Relaxed surfaces of ZrO2 (Pnma)

Miller indices refer to the conventional cell with roughly a = 5.6 Å, b = 3.3 Å, c = 6.5 Å. A slab's termination, or an adsorbate's site, needn't be the most stable one. Unless it was free, the lattice is the bulk crystal's, which may come from another functional.

A (001) slab (32 O and 16 Zr atoms), relaxed in r2SCAN:
48
Lattice="6.5056 0 0 3.0557 5.7433 0 0 0 26.8261" pbc="T T F"
O 3.64 1.197 6.773
O 7.792 3.691 7.297
Zr 4.84 0.018 7.831
Zr 3.163 2.81 7.831
O 6.69 0.973 7.892
O 4.875 3.995 7.892
Zr 6.49 2.909 8.859
O 4.654 1.806 9.113
O 2.683 4.53 9.152
O 2.037 1.964 9.335
O 6.62 5.165 9.335
Zr 4.477 5.607 9.293
O 6.214 0.632 10.796
O 4.351 3.735 10.796
Zr 4.024 1.427 11.057
O 6.919 3.167 11.072
Zr 8.779 4.284 11.172
O 2.162 0.309 11.281
O 2.604 2.525 12.259
O 7.382 5.401 12.259
Zr 0.761 1.424 12.44
Zr 5.544 4.291 12.44
O 5.134 2.094 12.735
O 3.345 4.927 12.949
O 2.695 0.629 13.893
O 7.497 3.514 13.986
Zr 3.139 2.865 14.344
Zr 7.934 5.714 14.344
O 6.694 1.12 14.524
O 5.007 3.929 14.524
O 4.539 1.737 15.485
Zr 4.66 5.718 15.591
Zr 6.403 2.856 15.736
O 2.799 4.599 15.716
O 2.073 2.09 15.989
O 6.748 5.137 15.989
O 5.943 0.861 17.442
O 4.425 3.387 17.442
Zr 3.804 1.295 17.487
O 2.008 0.217 17.612
O 7.035 3.236 17.685
Zr 2.364 4.338 17.914
Zr 7.222 1.451 18.948
O 2.571 2.4 18.887
Zr 5.547 4.24 18.948
O 7.255 5.431 18.887
O 3.668 5.122 19.474
O 6.02 2.627 20.01

A (101) slab (24 O and 12 Zr atoms), relaxed in r2SCAN:
36
Lattice="3.3499 0 0 0 8.562 0 0 0 26.5375" pbc="T T F"
O 0.837 8.167 6.374
Zr 2.512 7.857 7.411
O 0.837 3.275 7.551
O 2.512 5.922 8.074
Zr 2.512 2.942 8.51
O 2.512 0.975 8.928
O 0.837 7.722 8.879
Zr 0.837 5.827 9.565
O 2.512 4.418 9.931
O 0.837 2.561 10.334
Zr 0.837 0.426 10.491
O 2.512 7.046 10.617
O 2.512 1.126 11.727
O 0.837 5.246 11.723
Zr 2.512 3.291 11.754
O 0.837 7.823 12.367
Zr 2.512 6.515 12.624
O 0.837 2.724 12.983
O 2.512 4.54 13.554
Zr 0.837 0.75 13.914
O 2.512 8.004 14.171
O 2.512 2.019 14.815
Zr 0.837 3.974 14.784
O 0.837 6.139 14.811
O 0.837 0.219 15.921
Zr 2.512 6.839 16.047
O 2.512 4.704 16.203
O 0.837 2.846 16.607
Zr 2.512 1.438 16.973
O 0.837 6.29 17.609
O 2.512 8.105 17.658
Zr 0.837 4.323 18.028
O 0.837 1.343 18.463
O 2.512 3.99 18.987
Zr 0.837 7.97 19.126
O 2.512 7.66 20.163

A (011) slab (32 O and 16 Zr atoms), relaxed in r2SCAN:
48
Lattice="5.5768 0 0 0 7.3095 0 0 0 26.3746" pbc="T T F"
O 2.361 0.381 7.623
O 0.427 4.036 7.623
O 4.715 1.832 8.133
O 3.65 5.487 8.133
Zr 1.243 1.823 8.464
Zr 1.545 5.478 8.464
Zr 3.983 0.064 9.002
Zr 4.382 3.719 9.002
O 2.286 3.558 9.116
O 0.503 7.213 9.116
O 2.692 1.248 10.052
O 0.097 4.902 10.052
O 0.247 2.315 10.459
O 2.541 5.97 10.459
O 4.704 0.087 11.141
O 3.661 3.741 11.141
Zr 1.279 0.262 11.313
Zr 1.509 3.917 11.313
Zr 4.164 1.92 12.108
Zr 4.202 5.575 12.108
O 2.021 2.081 12.253
O 0.767 5.735 12.253
O 5.467 3.417 12.978
O 2.898 7.072 12.978
O 0.11 0.822 13.396
O 2.679 4.476 13.396
O 3.555 2.158 14.121
O 4.81 5.813 14.121
Zr 1.413 2.319 14.266
Zr 1.375 5.973 14.266
Zr 4.068 0.322 15.062
Zr 4.297 3.977 15.062
O 1.916 0.498 15.233
O 0.872 4.152 15.233
O 5.329 1.924 15.916
O 3.036 5.579 15.916
O 2.885 2.991 16.323
O 5.48 6.646 16.323
O 3.291 0.681 17.259
O 5.074 4.336 17.259
Zr 1.195 0.52 17.372
Zr 1.594 4.175 17.372
Zr 4.334 2.416 17.91
Zr 4.032 6.07 17.91
O 0.862 2.407 18.242
O 1.927 6.061 18.242
O 5.15 0.203 18.751
O 3.216 3.858 18.751

A (010) slab (32 O and 16 Zr atoms), relaxed in r2SCAN:
48
Lattice="5.5768 0 0 0 6.4967 0 0 0 26.7246" pbc="T T F"
O 3.072 4.169 6.864
O 0.283 5.576 6.864
Zr 1.219 3.965 7.594
Zr 4.007 5.78 7.594
O 2.946 1.04 7.722
O 0.158 2.208 7.722
Zr 1.38 0.823 9.121
Zr 4.168 2.425 9.121
O 5.19 4.347 9.118
O 2.401 5.398 9.118
O 4.859 0.393 9.199
O 2.071 2.856 9.199
O 2.931 1.023 10.78
O 0.142 2.226 10.78
O 3.568 3.744 10.878
Zr 1.448 3.982 10.87
Zr 4.236 5.763 10.87
O 0.779 6.001 10.878
O 4.799 0.505 12.523
Zr 1.389 0.687 12.509
Zr 4.177 2.562 12.509
O 2.011 2.743 12.523
O 5.452 4.284 12.526
O 2.664 5.461 12.526
O 2.913 1.036 14.198
O 0.125 2.213 14.198
O 3.566 3.754 14.202
Zr 1.4 3.935 14.216
Zr 4.188 5.81 14.216
O 0.778 5.991 14.202
O 4.797 0.496 15.847
O 2.009 2.752 15.847
Zr 1.341 0.734 15.855
Zr 4.129 2.515 15.855
O 5.435 4.271 15.945
O 2.646 5.474 15.945
O 3.506 3.641 17.526
O 0.718 6.104 17.526
O 3.175 1.099 17.607
O 0.387 2.15 17.607
Zr 1.409 4.072 17.603
Zr 4.197 5.673 17.603
O 5.419 4.288 19.003
O 2.631 5.457 19.003
Zr 1.569 0.717 19.131
Zr 4.358 2.532 19.131
O 5.293 0.921 19.86
O 2.505 2.328 19.86
